Relaxed structures from a DFT study of interstitial H at the coincidence interface of Si-terminated CoSi2(111) with N-terminated wurtzite AlN(000-1)

They can include metastable forms and reference structures, such as a clean host or a free molecule. Learned potentials proposed many of the starting structures, and made any amorphous part.

A slab (Al52Co36HN52Si72, net moment 8 μB), relaxed in r2SCAN with the first 53 atoms held:
213
Lattice="11.2757 0 0 -5.6379 9.765 0 0 0 33.66" pbc="T T F"
N 0.176 6.709 13.651
N 9.715 0.719 13.846
N 4.488 2.232 13.799
N 7.559 2.936 13.782
N -0.649 3.712 13.794
N 2.351 4.533 13.793
N 5.415 5.24 13.789
N -2.798 5.924 13.778
N 3.19 7.514 13.79
N 6.253 8.213 13.85
N -2.012 8.928 13.806
N 0.988 9.7 13.783
N 1.488 1.466 13.862
Al 6.229 1.706 14.346
Al 3.259 0.918 14.441
Al 9.303 2.517 14.44
Al 4.09 4 14.354
Al 7.144 4.7 14.353
Al -1.04 5.482 14.376
Al 1.856 6.281 14.371
Al 4.889 6.96 14.434
Al -0.272 8.388 14.364
Al 1.117 3.248 14.46
Al -3.301 7.631 14.463
Al 2.716 9.279 14.459
Al 0.179 0.21 14.569
Si 2.111 7.807 16.637
Si -1.71 7.852 16.642
Si 2.057 1.276 16.737
Si 9.616 1.294 16.721
Si 0.177 4.501 16.654
Si 5.817 7.832 16.716
Si 5.848 1.311 16.752
Si 3.943 4.515 16.758
Si 7.682 4.557 16.756
Co 0.189 6.721 16.759
Co 0.189 0.208 17.189
Co 3.943 0.233 17.203
Co 7.775 0.165 17.151
Co -1.701 3.445 17.211
Co 1.996 3.418 17.222
Co 3.966 6.725 17.178
Co -3.564 6.808 17.154
Co 5.824 3.458 17.36
Si -1.681 5.663 17.95
Si 2.048 5.628 17.963
Si 0.211 8.884 17.974
Si 7.712 2.344 18.084
Si 0.158 2.354 18.128
Si 3.924 2.384 18.12
Si 5.842 5.656 18.052
Si -3.567 8.929 18.094
Si 3.972 8.88 18.094
N 3.216 0.968 6.537
N 9.28 2.467 6.5
N -1.122 5.465 6.548
N 4.951 6.968 6.5
N -0.26 8.471 6.539
N 0.175 0.207 6.617
N 6.244 1.714 6.627
N 1.04 3.209 6.616
N 4.081 3.968 6.55
N 7.111 4.719 6.626
N 1.91 6.225 6.621
N -3.29 7.731 6.614
N 2.782 9.23 6.613
Al 9.705 0.783 6.947
Al 4.462 2.233 6.928
Al -0.749 3.721 6.897
Al 5.327 5.244 6.912
Al 0.121 6.737 6.909
Al 3.281 7.458 6.939
Al 6.202 8.173 6.949
Al -1.95 9.019 6.909
Al 1.001 9.681 6.95
Al 1.532 1.44 6.964
Al 7.609 2.947 6.953
Al 2.391 4.451 6.957
Al -2.806 5.96 6.951
N 9.731 0.691 8.893
N 1.466 1.464 8.904
N 4.523 2.202 8.908
N 7.544 2.968 8.904
N -0.668 3.696 8.882
N 2.339 4.465 8.897
N 5.394 5.22 8.902
N -2.875 5.972 8.891
N 0.197 6.716 8.889
N 3.206 7.483 8.887
N 6.259 8.24 8.896
N -2.011 8.961 8.888
N 1.062 9.745 8.892
Al -1.113 5.453 9.343
Al -0.262 8.475 9.348
Al 0.181 0.21 9.448
Al 3.212 0.951 9.394
Al 6.247 1.719 9.431
Al 9.299 2.458 9.382
Al 1.045 3.213 9.432
Al 4.093 3.964 9.384
Al 7.111 4.718 9.427
Al 1.918 6.223 9.403
Al 4.954 6.976 9.384
Al -3.296 7.723 9.428
Al 2.784 9.229 9.428
N 3.204 0.952 11.349
N 9.299 2.456 11.333
N 4.084 3.975 11.339
N -1.12 5.448 11.282
N 1.931 6.23 11.313
N 4.948 6.987 11.337
N -0.27 8.48 11.29
N 2.777 9.241 11.349
N 0.181 0.21 11.376
N 6.243 1.71 11.357
N 1.065 3.21 11.358
N 7.126 4.71 11.352
N -3.302 7.707 11.354
Al 0.175 6.718 11.764
Al 9.722 0.714 11.907
Al 1.482 1.459 11.916
Al 4.498 2.216 11.862
Al 7.564 2.951 11.859
Al -0.674 3.714 11.855
Al 2.351 4.488 11.864
Al 5.39 5.232 11.855
Al -2.832 5.955 11.854
Al 3.211 7.489 11.862
Al 6.249 8.222 11.91
Al -1.998 8.958 11.861
Al 1.026 9.711 11.857
Si 7.717 0.202 19.549
Si -3.567 6.736 19.539
Si 0.19 6.721 19.491
Si 3.951 6.722 19.546
Si 0.188 0.21 19.576
Si 3.944 0.217 19.566
Si -1.695 3.456 19.562
Si 2.052 3.455 19.574
Si 5.826 3.461 19.633
Co -1.665 5.65 20.231
Co 2.045 5.65 20.24
Co 0.193 8.866 20.24
Co 7.717 2.36 20.346
Co 5.833 5.652 20.316
Co -3.565 8.896 20.344
Co 3.946 8.889 20.341
Co 0.181 2.374 20.361
Co 3.933 2.373 20.367
Si 2.061 1.294 21.128
Si 5.828 1.269 21.081
Si 9.588 1.288 21.125
Si 0.188 4.554 21.093
Si 3.935 4.569 21.06
Si 7.726 4.56 21.055
Si -1.681 7.803 21.083
Si 2.064 7.8 21.085
Si 5.83 7.806 21.088
Si 0.194 2.382 22.649
Si 7.718 2.374 22.645
Si -1.677 5.64 22.573
Si 2.067 5.639 22.579
Si 5.835 5.639 22.618
Si -3.558 8.893 22.649
Si 0.197 8.88 22.581
Si 3.953 8.889 22.647
Si 3.95 2.375 22.659
Co 7.72 4.558 23.347
Co 2.071 1.295 23.434
Co 5.834 1.276 23.383
Co 9.593 1.291 23.43
Co 0.195 4.561 23.391
Co 3.95 4.562 23.352
Co -1.672 7.801 23.378
Co 2.065 7.801 23.381
Co 5.836 7.8 23.381
Si -1.685 3.477 24.131
Si 2.075 3.481 24.134
Si 5.835 3.467 24.125
Si -3.553 6.718 24.141
Si 3.949 6.721 24.141
Si 0.195 0.199 24.152
Si 3.958 0.199 24.16
Si 7.709 0.198 24.162
Si 0.197 6.72 24.165
Si 3.965 4.559 25.649
Si 7.705 4.559 25.646
Si 2.068 1.295 25.744
Si 5.836 1.29 25.686
Si 9.602 1.295 25.741
Si 0.197 4.547 25.707
Si -1.679 7.8 25.682
Si 2.075 7.8 25.684
Si 5.836 7.786 25.674
Co 0.198 0.178 26.417
Co -1.704 3.48 26.396
Co 2.101 3.48 26.398
Co 5.837 3.472 26.414
Co -3.565 6.712 26.432
Co 3.962 6.712 26.432
Co 3.96 0.206 26.451
Co 7.714 0.206 26.454
Co 0.198 6.718 26.462
Si 0.197 2.386 27.124
Si 3.971 2.39 27.058
Si 7.703 2.391 27.058
Si -1.692 5.636 27.076
Si 2.088 5.637 27.077
Si 5.837 5.627 27.086
Si -3.556 8.869 27.074
Si 0.199 8.884 27.098
Si 3.954 8.869 27.075
H 0.193 2.382 28.619
